Relaxed surfaces of LaCrO3 (R-3c)

Miller indices refer to the conventional cell with roughly a = 5.6 Å, c = 13.3 Å. A slab's termination, or an adsorbate's site, needn't be the most stable one. Unless it was free, the lattice is the bulk crystal's, which may come from another functional.

A (11-20) slab (8 Cr, 8 La and 24 O atoms), relaxed in r2SCAN+U with the first 16 atoms held:
40
Lattice="5.4644 0 0 -0.1411 7.7762 0 0 0 26.3656" pbc="T T F"
O 2.626 5.832 11.456
Cr 2.732 0 11.799
La -0.035 1.944 11.799
Cr 2.662 3.888 11.799
La -0.106 5.832 11.799
O 2.697 1.944 12.143
O 1.122 4.129 13.011
O 4.131 7.535 13.011
O 3.854 4.129 13.354
O 1.399 7.535 13.354
O -0.035 1.944 14.223
Cr 0 0 14.566
La 2.697 1.944 14.566
Cr -0.071 3.888 14.566
La 2.626 5.832 14.566
O -0.106 5.832 14.91
O 3.602 3.947 8.07
O 1.65 7.718 8.07
O 5.427 1.943 8.767
La 2.697 1.944 8.937
Cr 0.177 0.042 9.086
Cr 5.216 3.845 9.086
La 2.626 5.832 9.055
O 5.358 5.832 9.236
O 3.907 0.205 10.179
O 1.487 3.682 10.178
O 1.108 0.16 10.711
O 4.287 3.729 10.712
O 3.839 0.159 15.654
O 1.554 3.728 15.654
O 1.175 0.206 16.187
O 4.219 3.683 16.187
O 2.627 5.833 17.13
Cr 2.91 0.043 17.28
Cr 2.484 3.846 17.28
La -0.106 5.832 17.311
La -0.035 1.944 17.429
O 2.699 1.945 17.598
O 0.87 3.947 18.295
O 4.383 7.717 18.295

A (12-35) slab (14 Cr, 14 La and 42 O atoms), relaxed in r2SCAN+U with the first 26 atoms held:
70
Lattice="5.4644 0 0 -2.6616 14.3721 0 0 0 26.0279" pbc="T T F"
O 3.995 2.153 11.099
La 0.106 9.57 11.284
O 2.838 9.239 11.377
Cr 0.071 1.052 11.659
O 0.106 7.236 11.94
La 2.838 6.906 12.033
O -1.051 14.323 12.219
O 1.681 13.992 12.312
Cr 0.141 12.76 12.407
O -1.399 11.528 12.503
O 1.333 11.197 12.596
La 0.106 4.242 12.782
O 2.838 3.911 12.875
Cr 2.873 10.096 13.156
O 0.106 1.908 13.437
La 2.838 1.578 13.53
O -1.051 8.994 13.716
O 1.681 8.664 13.809
Cr 0.141 7.432 13.905
O 4.066 6.2 14
O 1.333 5.869 14.093
La 2.909 13.286 14.279
O 0.176 12.955 14.372
Cr 2.873 4.768 14.653
O 2.909 10.952 14.935
La 0.176 10.622 15.028
O 0.987 1.434 7.833
Cr -2.588 14.215 8.045
O 1.218 13.255 8.18
O -1.436 12.841 8.324
O 0.258 5.419 8.38
La 2.697 5.826 8.547
Cr 0.08 11.774 8.795
O 2.963 3.538 8.936
La 0.063 3.214 9.059
O -1.188 10.387 9.444
O 1.519 10.545 9.36
O 1.427 7.726 9.522
Cr 2.811 9.094 9.514
La 2.658 0.522 9.619
O 3.978 7.472 9.645
O 5.411 0.256 9.879
Cr 0.102 6.413 10.093
La 2.814 12.198 10.446
O 0.117 12.617 10.481
O 1.632 5.26 10.733
O 4.344 4.996 10.841
Cr 2.846 3.698 10.896
O 1.266 2.499 11.02
O 1.717 3.286 15.303
O 4.415 3.675 15.254
Cr 0.145 2.141 15.406
O 1.33 0.57 15.635
O 4.078 0.877 15.601
La 2.936 7.917 15.713
O 0.143 7.569 15.859
Cr 0.196 13.755 16.226
O 2.758 5.569 16.484
La 0.331 5.338 16.575
O 1.771 12.703 16.705
Cr 2.945 11.08 16.796
O -1.137 12.463 16.831
O -1.242 9.625 16.938
O 1.536 9.716 16.917
La 3.021 2.535 17.115
O 0.089 2.384 17.422
Cr 0.188 8.472 17.527
La -2.387 14.37 17.748
O 2.746 0.432 17.949
O 0.224 6.891 18.326

A (01-11) slab (14 Cr, 14 La and 42 O atoms), relaxed in r2SCAN+U with the first 26 atoms held:
70
Lattice="5.5345 0 0 -2.7672 14.1356 0 0 0 25.8814" pbc="T T F"
O 1.212 5.843 11.106
Cr 2.767 4.63 11.202
O 4.323 3.417 11.298
La 0 10.384 11.578
O 3.111 10.384 11.578
O 1.555 3.216 11.857
O 3.979 0.791 12.049
Cr 0 2.003 11.953
O -0.343 7.758 12.329
La 2.767 7.758 12.329
O 1.212 0.589 12.609
Cr 0 13.512 12.705
O 1.555 12.299 12.801
La 0 5.131 13.081
O 3.111 5.131 13.081
O -1.212 12.098 13.36
Cr 2.767 10.885 13.456
O 1.212 9.673 13.552
O -0.343 2.504 13.832
La 2.767 2.504 13.832
O -1.555 9.471 14.112
Cr 0 8.258 14.208
O 1.555 7.046 14.304
O 0.343 14.013 14.584
La 2.767 14.013 14.584
O -1.212 6.844 14.863
O 2.444 8.947 7.853
La 0.13 9.338 8.121
O 4.527 2.405 8.168
Cr 0.023 0.844 8.418
O -1.135 13.994 8.398
O 0.252 6.697 8.522
La 2.632 6.764 8.758
O -1.344 11.132 8.94
Cr -0.04 12.585 9.033
O 1.474 13.839 9.042
O 2.364 4.179 9.281
La -0.005 4.139 9.354
O 1.242 11.051 9.437
Cr 2.819 9.882 9.609
La 2.91 1.641 9.944
O -1.24 8.607 9.857
O 0.493 1.538 10.077
O 1.504 8.476 10.287
Cr -0.027 7.213 10.475
O 3.968 6.036 10.568
O -0.34 12.837 10.867
La 2.783 12.971 10.904
O 1.275 4.325 15.001
Cr 2.744 5.655 14.958
O 2.436 11.402 15.28
La 0.01 11.436 15.409
O 3.986 4.264 15.522
Cr -0.064 2.997 15.778
O 1.501 1.786 15.893
O 0.463 8.738 16.079
La 2.901 8.687 16.268
Cr 2.795 0.289 16.39
O 4.078 1.76 16.373
O -1.48 13.187 16.435
La -0.045 6.127 16.842
O 2.385 6.035 16.857
O 1.248 13.076 16.903
Cr 2.713 11.863 17.08
O -1.323 10.548 17.212
La 2.586 3.558 17.277
O 0.298 3.847 17.532
O 1.609 10.408 17.749
Cr 0.019 9.415 17.776
O -1.053 7.868 18.009

A (02-27) slab (14 Cr, 14 La and 42 O atoms), relaxed in r2SCAN+U with the first 27 atoms held:
70
Lattice="5.5345 0 0 2.7672 14.2714 0 0 0 25.8764" pbc="T T F"
Cr 2.767 5.632 10.985
O 3.979 7.18 11.172
La 2.767 14.082 11.357
O 5.878 14.082 11.357
O 6.746 6.714 11.542
Cr 5.534 8.261 11.729
O 4.323 9.808 11.917
La 2.767 2.44 12.101
O 5.191 2.44 12.101
O 7.09 9.342 12.286
Cr 2.767 10.89 12.474
O 3.979 12.437 12.661
O 3.111 5.069 12.846
La 5.534 5.069 12.846
O 6.746 11.971 13.031
Cr 5.534 13.519 13.218
O 1.555 0.795 13.405
La 2.767 7.697 13.59
O 5.191 7.697 13.59
O 4.323 0.329 13.775
Cr 5.534 1.876 13.962
O 1.212 3.424 14.15
O 3.111 10.326 14.335
La 5.534 10.326 14.335
O 3.979 2.957 14.519
Cr 2.767 4.505 14.707
O 1.555 6.052 14.894
O 4.452 7.907 7.973
Cr 5.514 9.45 8.178
O 7.039 10.573 8.246
O 5.848 3.854 8.419
La 2.578 3.632 8.668
O 4.179 10.59 8.721
Cr 2.713 11.956 8.866
O 2.406 5.988 9.082
O 6.914 13.296 9.124
La 5.486 6.191 9.175
O 4.136 13.192 9.493
Cr 2.759 0.272 9.574
O 3.901 1.911 9.684
La 2.874 8.828 9.732
O 5.999 8.734 9.848
O 1.342 1.582 10.032
Cr 5.496 2.977 10.167
O 4.266 4.495 10.494
La 5.554 11.535 10.518
O 2.448 11.389 10.641
O 1.509 4.096 10.876
La 2.744 12.823 15.03
O 5.176 12.846 15.053
O 4.284 5.619 15.289
Cr 5.524 7.113 15.431
O 6.816 8.597 15.634
La 2.866 1.343 15.898
O 0.483 1.425 15.858
O 4.055 8.28 15.989
Cr 2.784 9.77 16.288
La 5.517 3.885 16.497
O 6.898 11.112 16.46
O 2.352 4.108 16.633
O 4.317 10.895 16.839
Cr 5.498 12.48 16.862
O 6.935 13.819 16.87
La 2.649 6.578 17.091
O 5.808 6.657 17.388
Cr 5.508 0.655 17.48
O 4.262 13.798 17.454
O 4.47 2.21 17.717
La 5.668 9.138 17.755
O 2.407 8.838 18.034
